Relaxed crystal structures

Cd4Ta3SbO14 (Pmma), relaxed in r2SCAN:
{"group": "Pmma", "cell": {"a": 7.317, "b": 7.349, "c": 10.376}, "sites": [["Sb", "2a", 0, 0, 0], ["Ta", "2d", 0, 0.5, 0.5], ["Ta", "4k", 0.25, 0.2501, 0.2499], ["Cd", "2c", 0, 0, 0.5], ["Cd", "2b", 0, 0.5, 0], ["Cd", "4k", 0.25, 0.2466, 0.7538], ["O", "2e", 0.25, 0, 0.6227], ["O", "2f", 0.25, 0.5, 0.8748], ["O", "2e", 0.25, 0, 0.3157], ["O", "2e", 0.25, 0, 0.9248], ["O", "8l", 0.0547, 0.1935, 0.1237], ["O", "2f", 0.25, 0.5, 0.5672], ["O", "2f", 0.25, 0.5, 0.1817], ["O", "8l", 0.0571, 0.3072, 0.3742]]}

Cs2La2Ta3NbO14 (Cm), relaxed in r2SCAN:
{"group": "Cm", "cell": {"a": 7.805, "b": 7.778, "c": 22.75, "beta": 89.65}, "sites": [["Cs", "2a", 0.2453, 0, 0], ["Cs", "2a", 0.756, 0, -0.0023], ["Cs", "2a", 0.2471, 0, 0.4992], ["Cs", "2a", 0.7565, 0, 0.4974], ["La", "2a", 0.2405, 0, 0.249], ["La", "2a", 0.7625, 0, 0.25], ["La", "2a", 0.2399, 0, 0.7496], ["La", "2a", 0.7622, 0, 0.7503], ["Nb", "4b", 0.0036, 0.2523, 0.1491], ["Ta", "4b", -0.0007, 0.252, 0.3496], ["Ta", "4b", 0.0027, 0.2523, 0.65], ["Ta", "4b", -0.0017, 0.2521, 0.8501], ["O", "4b", 0.0017, 0.2061, 0.2501], ["O", "4b", 0.0003, 0.2081, 0.7506], ["O", "2a", 0.028, 0, 0.1543], ["O", "2a", -0.0228, 0, 0.345], ["O", "2a", 0.0172, 0, 0.6563], ["O", "2a", -0.0224, 0, 0.8449], ["O", "2a", 0.4925, 0, 0.1778], ["O", "2a", 0.5109, 0, 0.3216], ["O", "2a", 0.4946, 0, 0.6782], ["O", "2a", 0.5093, 0, 0.8223], ["O", "4b", 0.255, 0.2666, 0.1684], ["O", "4b", 0.2486, 0.2341, 0.331], ["O", "4b", 0.253, 0.2606, 0.6693], ["O", "4b", 0.2476, 0.235, 0.8315], ["O", "4b", 0.0017, 0.2782, 0.0721], ["O", "4b", 0.0013, 0.2775, 0.4273], ["O", "4b", 0.0019, 0.2768, 0.5725], ["O", "4b", -0.0001, 0.2768, 0.9278]]}

CsAcTa2O7 (P4/mmm), relaxed in r2SCAN:
{"group": "P4/mmm", "cell": {"a": 3.916, "c": 11.509}, "sites": [["Ac", "1a", 0, 0, 0], ["Cs", "1b", 0, 0, 0.5], ["Ta", "2h", 0.5, 0.5, 0.2031], ["O", "1c", 0.5, 0.5, 0], ["O", "2h", 0.5, 0.5, 0.3574], ["O", "4i", 0, 0.5, 0.1678]]}

RbAcTa2O7 (P4/mmm), relaxed in r2SCAN:
{"group": "P4/mmm", "cell": {"a": 3.898, "c": 11.342}, "sites": [["Ac", "1a", 0, 0, 0], ["Rb", "1b", 0, 0, 0.5], ["Ta", "2h", 0.5, 0.5, 0.2082], ["O", "1c", 0.5, 0.5, 0], ["O", "2h", 0.5, 0.5, 0.3649], ["O", "4i", 0, 0.5, 0.1714]]}
